Relaxed structures: amorphous Co55B22Zr18Sc5

A learned potential made each cell by melting and quenching, and DFT then relaxed it at 0 K.

A cell of the glass, with its volume free (22 B, 55 Co, 5 Sc and 18 Zr atoms), relaxed in r2SCAN:
100
Lattice="10.6317 0 0 0 10.6317 0 0 0 10.6317" pbc="T T T"
Zr 2.64 2.368 0.152
Co 2 5.082 0.156
Co 6.976 10.577 0.263
Co 4.252 0.105 0.43
Co 8.066 2.184 0.644
Co 5.523 8.655 0.57
Zr 9.575 10.374 0.64
Sc 0.699 7.136 0.672
Co 9.055 6.078 0.843
Zr 6.537 4.949 0.914
Co 3.952 6.621 1.056
Co 9.146 3.961 1.397
B 4.639 3.387 1.517
Co 1.23 9.548 1.54
B 0.788 1.16 1.616
B 3.335 4.587 1.562
B 5.8 7.094 1.82
B 4.391 1.66 1.877
B 7.609 0.733 1.983
Co 6.323 2.29 2.084
Co 9.549 8.193 2.115
Zr 0.924 3.688 2.226
B 2.661 7.952 2.17
Co 5.59 0.064 2.356
Co 9.565 1.709 2.432
Co 2.168 5.983 2.638
Co 4.535 8.491 2.586
Zr 7.336 8.955 2.876
Co 3.314 2.979 3.022
Zr 2.773 0.084 3.147
Co 7.309 6.145 3.163
Co 1.007 8.112 3.363
Co 10.46 10.308 3.402
Sc 10.138 6.103 3.531
Co 5.74 3.836 3.578
Zr 4.454 5.862 3.691
Co 7.702 0.891 3.908
Sc 8.231 3.522 3.903
Co 0.964 1.81 3.96
B 9.681 8.587 4.091
Co 4.99 1.422 4.186
B 4.851 9.664 4.168
B 9.626 1.266 4.534
B 1.82 6.523 4.539
Co 3.197 8.141 4.477
B 4.169 3.395 4.7
Co 2.179 4.42 4.784
Co 5.697 7.94 4.946
Co 8.075 7.668 4.963
Co 6.613 5.433 5.428
Co 9.149 9.914 5.536
Co 8.968 5.655 5.644
Zr 0.91 8.556 5.841
Zr 6.634 10.213 5.882
Co 4.032 10.306 5.868
Co 0.388 0.612 6.012
Zr 0.002 3.262 6.009
Zr 2.871 1.813 6.063
Co 8.503 1.887 6.131
Co 0.558 5.873 6.111
B 4.893 6.464 6.072
Zr 6.095 2.809 6.226
Co 4.242 4.509 6.294
Co 2.795 6.329 6.279
B 8.25 3.971 6.376
B 7.591 5.278 7.301
Sc 3.689 8.32 7.261
B 4.951 0.86 7.381
Co 6.287 6.897 7.434
Zr 8.804 7.747 7.442
B 10.073 10.002 7.447
B 4.395 6.016 7.723
Co 1.617 10.093 7.837
Co 9.838 5.119 7.857
Co 6.905 1.092 8.028
Co 9.525 1.465 8.132
Zr 2.167 4.374 8.094
Co 4.131 2.698 8.217
Co 1.337 1.837 8.344
Co 5.712 4.649 8.441
Co 0.991 6.834 8.422
B 10.573 3.227 8.544
Co 3.493 0.451 8.704
Co 8.503 10.008 8.739
Zr 5.836 9.536 8.789
Sc 8.172 3.462 8.923
B 0.076 0.179 8.998
Co 0.048 8.765 9.109
Co 7.792 5.892 9.214
Co 3.135 6.436 9.218
B 9.745 6.502 9.467
B 8.105 1.133 9.63
Co 5.39 6.871 9.63
Zr 5.636 2.078 10.115
Co 10.491 4.634 10.125
Co 1.499 0.193 10.323
Co 4.281 4.475 10.295
Zr 2.992 8.71 10.302
Co 10.488 2.193 10.471
Zr 7.916 7.988 10.473

A cell of the glass, with its volume free (22 B, 55 Co, 5 Sc and 18 Zr atoms), relaxed in r2SCAN:
100
Lattice="10.6617 0 0 0 10.6617 0 0 0 10.6617" pbc="T T T"
Co 7.059 10.043 0.047
Co 5.235 4.119 0.13
B 8.794 4.416 0.244
Co 1.34 3.422 1.013
Co 9.029 6.405 0.987
Sc 4.261 0.118 1.057
B 7.04 1.003 1.094
B 6.931 6.69 1.165
Zr 3.372 7.817 1.194
Co 0.936 6.144 1.311
Zr 0.417 8.795 1.336
Co 9.343 0.444 1.449
Co 7.142 4.739 1.412
Co 8.48 8.598 1.65
B 2.67 2.04 1.661
Co 5.722 2.328 1.746
B 10.429 2.277 1.719
Co 8.296 2.589 1.667
Co 5.91 8.348 1.655
B 2.743 5.537 1.927
Co 4.854 5.937 1.941
Co 3.737 3.738 1.979
B 7.023 10.078 2.028
Co 1.151 1.019 2.438
B 5.609 4.217 2.554
Zr 9.661 4.585 2.637
B 9.964 7.032 2.733
B 8.783 10.127 3.137
Co 7.362 0.954 3.235
B 10.54 10.342 3.219
Co 3.503 1.503 3.422
Sc 1.816 3.844 3.46
B 3.301 6.193 3.475
B 4.957 2.939 3.641
Co 7.073 3.375 3.602
Zr 7.073 6.229 3.606
Co 1.283 6.777 3.573
Co 7.263 8.926 3.693
Co 4.794 7.564 3.946
Zr 2.109 9.559 3.871
Co 9.931 8.617 4.012
Zr 9.792 1.835 4.09
Co 4.694 4.91 4.194
Zr 5.157 10.092 4.174
Co 9.565 6.367 4.662
B 2.979 7.32 4.783
Co 1.515 1.661 4.925
Co 5.643 1.587 5.011
B 7.57 2.029 4.981
B 8.234 7.86 4.997
Co 3.609 3.161 5.276
Co 8.54 3.959 5.377
Co 2.516 5.376 5.453
Co 0.297 10.235 5.721
Zr 8.228 10.37 5.677
Sc 0.226 4.556 5.92
Co 6.423 8.254 5.984
Co 3.737 8.763 6.109
Sc 6.014 3.59 6.191
Zr 1.142 7.636 6.307
Zr 3.154 0.774 6.434
Co 9.299 8.23 6.577
Zr 7.84 6.104 6.697
Zr 4.386 6.177 6.733
Co 8.065 2.019 6.882
Co 2.494 3.541 7.222
Zr 0.191 1.585 7.295
Zr 5.844 0.267 7.595
B 5.149 8.498 7.556
Co 1.793 9.61 7.922
B 3.84 9.53 7.979
Co 10.143 9.822 8.006
Co 1.439 5.534 8.068
Co 7.623 8.992 8.234
Co 4.492 2.794 8.341
B 6.714 2.545 8.39
Sc 8.988 3.875 8.37
Co 6.202 7.065 8.39
Co 5.974 4.564 8.647
B 2.537 2.032 8.654
Co 3.535 7.641 8.749
Zr 9.777 7.227 8.962
Co 1.089 3.354 9.127
Co 3.525 0.403 9.164
Zr 8.427 0.98 9.314
B 0.69 9.205 9.583
Co 7.702 5.635 9.736
Co 5.175 9.081 9.709
Co 1.523 7.331 9.822
B 2.44 9.356 9.903
Co 5.689 1.522 9.998
Zr 2.972 5.076 10.101
Co 10.618 5.107 10.211
Co 9.361 9.45 10.175
Co 7.289 3.116 10.31
Co 7.425 7.866 10.289
Zr 1.124 0.881 10.425
Co 5.36 6.514 10.403
Co 3.445 2.454 10.532
Co 9.864 2.77 10.579

A cell of the glass, with its volume free (22 B, 55 Co, 5 Sc and 18 Zr atoms), relaxed in r2SCAN:
100
Lattice="10.6543 0 0 0 10.6543 0 0 0 10.6543" pbc="T T T"
B 8.284 3.893 0.128
Zr 2.186 6.449 0.106
B 10.167 6.813 0.068
Zr 5.506 6.055 0.248
Co 3.306 8.828 0.278
Co 6.926 2.513 0.575
B 4.962 2.767 0.844
Co 2.293 0.232 0.887
Co 8.169 0.204 0.925
Co 10.601 0.158 0.871
Co 1.3 4.151 0.97
Co 9.39 8.63 0.957
Co 9.736 4.918 1.119
Zr 4.915 0.312 1.575
Zr 9.674 2.46 1.669
Co 7.365 4.438 1.925
Co 8.304 6.651 1.935
B 5.294 4.225 2.015
Co 0.292 6.613 1.975
Co 3.728 5.422 2.098
Zr 6.898 8.693 2.087
B 7.434 1.485 2.199
Co 4.154 7.997 2.194
Zr 1.333 8.921 2.3
B 1.71 5.244 2.604
Co 1.127 1.167 2.727
Zr 3.12 2.924 2.7
Co 6.042 6.281 2.684
Co 5.829 2.526 2.795
B 2.483 6.778 2.914
Co 3.059 0.134 3.508
Co 9.513 7.995 3.5
Zr 9.167 10.545 3.499
Co 6.685 0.367 3.607
Co 0.578 3.878 3.555
B 4.107 6.582 3.741
B 4.782 1.295 3.9
Sc 9.245 5.396 3.944
B 10.474 2.017 4.03
B 7.44 7.135 3.984
Sc 8.06 2.646 4.325
Co 0.894 6.883 4.32
Co 2.765 4.982 4.363
Co 2.942 8.191 4.401
Zr 5.6 4.691 4.498
Co 5.54 7.433 4.804
Co 7.538 8.912 4.874
Zr 5.031 9.801 5.109
Sc 1.012 10.154 5.109
Co 1.561 2.347 5.251
Co 5.912 1.972 5.404
B 10.243 3.193 5.397
B 7.286 0.185 5.629
B 10.121 1.458 5.619
Co 3.554 1.261 5.686
Co 3.842 3.549 5.879
Co 7.436 6.461 5.863
Co 3.664 6.408 6
Zr 9.696 7.703 6.246
Co 9.18 10.31 6.229
Co 9.076 4.533 6.391
Zr 1.138 4.894 6.366
Co 1.743 7.553 6.486
Co 2.868 9.529 6.57
B 5.575 6.805 6.687
Co 6.788 4.266 6.82
B 6.156 0.631 6.952
B 10.562 0.639 7.097
Co 1.856 0.827 7.324
Zr 8.245 2.087 7.281
Co 0.201 2.617 7.418
Zr 7.058 8.992 7.553
Co 5.31 2.437 7.674
Co 0.671 9.313 7.709
Co 4.354 0.197 7.831
Co 2.903 2.695 7.856
Co 8.506 6.038 7.939
B 2.388 6.259 8.006
Zr 4.426 4.908 8.141
Zr 3.968 8.108 8.398
Co 6.362 6.569 8.506
Co 0.577 6.942 8.546
Co 1.934 4.507 8.948
Co 7.076 3.986 9.172
Sc 10.095 4.552 9.18
Co 2.354 10.275 9.21
Sc 9.594 10.463 9.182
Co 9.182 7.858 9.3
Zr 6.531 0.765 9.483
Co 9.036 2.249 9.766
B 5.364 3.133 9.797
B 4.336 10.248 9.823
Co 3.972 1.589 9.939
Zr 1.276 2.067 9.953
B 7.277 7.685 9.996
Co 0.816 8.742 10.183
B 7.717 9.316 10.204
Co 8.123 5.903 10.339
Co 5.699 8.812 10.335
Co 3.542 3.881 10.623

A cell of the glass, with its volume free (22 B, 55 Co, 5 Sc and 18 Zr atoms), relaxed in r2SCAN:
100
Lattice="10.6453 0 0 0 10.6453 0 0 0 10.6453" pbc="T T T"
Zr 7.125 2.132 0.146
Zr 8.301 5.296 0.097
Co 0.742 10.018 0.368
Co 2.849 3.436 0.46
B 10.5 8.33 0.481
Co 10.135 1.58 0.788
Co 6.313 7.081 0.771
Zr 8.511 10.019 0.825
Co 4.671 1.612 0.945
Co 3.761 7.104 0.863
B 9.319 3.307 1.106
Zr 5.182 4.826 1.191
Co 8.706 7.628 1.241
Co 2.166 1.352 1.324
Co 0.098 6.564 1.478
Co 1.836 7.999 1.508
Co 2.286 5.513 1.786
B 0.465 0.374 2.132
Zr 5.28 9.125 2.139
B 5.837 2.637 2.284
Co 6.672 0.809 2.468
Co 7.284 5.672 2.549
B 7.209 7.592 2.467
Co 2.34 9.911 2.457
Co 7.821 3.159 2.569
Co 9.537 4.716 2.63
Co 10.448 9.05 2.566
Zr 0.569 3.045 2.891
Co 4.115 0.651 3.128
Sc 3.508 3.115 3.067
B 0.582 5.626 3.158
Co 3.672 7.072 3.157
Co 7.974 9.115 3.324
Co 9.317 6.916 3.468
Zr 9.123 0.793 3.592
Co 5.809 4.047 3.829
B 5.573 1.999 3.913
B 4.331 5.375 3.87
Co 2.273 5.149 4.184
B 9.105 3.281 4.28
Sc 1.467 7.674 4.25
Zr 1.589 0.385 4.515
Co 3.762 8.966 4.479
Co 7.979 4.877 4.617
Zr 6.292 7.02 4.671
Zr 6.119 10.363 4.776
Co 7.339 2.27 4.881
B 3.811 4.374 5.229
Co 10.33 2.252 5.51
Co 2.15 3.103 5.528
Zr 10.597 5.112 5.485
Zr 9.385 8.485 5.496
Co 4.433 2.395 5.556
Co 3.974 6.417 5.643
Co 8.5 0.214 6.102
Co 5.012 8.715 6.42
Sc 6.03 4.276 6.461
Co 0.25 0.154 6.613
Co 8.707 3.658 6.598
B 0.981 9.078 6.55
Co 2.674 8.134 6.692
B 1.403 1.74 6.766
B 7.775 1.934 6.779
Co 6.16 0.889 6.931
Co 7.99 6.081 6.874
Co 7.268 8.963 6.931
Sc 3.508 0.202 6.995
Co 0.508 7.261 7.276
Co 5.865 6.742 7.363
B 4.966 2.335 7.564
Co 0.478 3.356 7.553
Zr 2.73 4.936 7.658
B 3.952 7.056 7.669
Co 9.421 1.612 7.797
B 9.265 7.244 7.818
Co 3.008 2.484 7.953
Co 10.03 5.296 8.161
B 5.837 9.99 8.191
B 8.166 4.473 8.3
Co 6.931 2.791 8.363
Co 1.803 9.585 8.39
Zr 9.897 9.51 8.589
Co 4.347 8.752 8.676
Co 7.598 0.24 8.772
Co 5.061 1.07 9.073
Co 6.445 5.073 9.108
Sc 7.219 7.914 9.232
Zr 1.043 1.424 9.311
Co 4.726 3.522 9.442
Co 4.584 6.36 9.411
Co 9.342 3.169 9.597
Zr 1.845 7.355 9.602
B 9.202 1.086 9.717
Co 9.852 7.106 9.73
B 3.439 1.94 9.976
B 3.162 5.282 10.333
B 5.012 8.18 10.425
Zr 0.649 4.474 10.467
Co 5.975 10.015 10.46
Zr 3.278 10.091 10.546
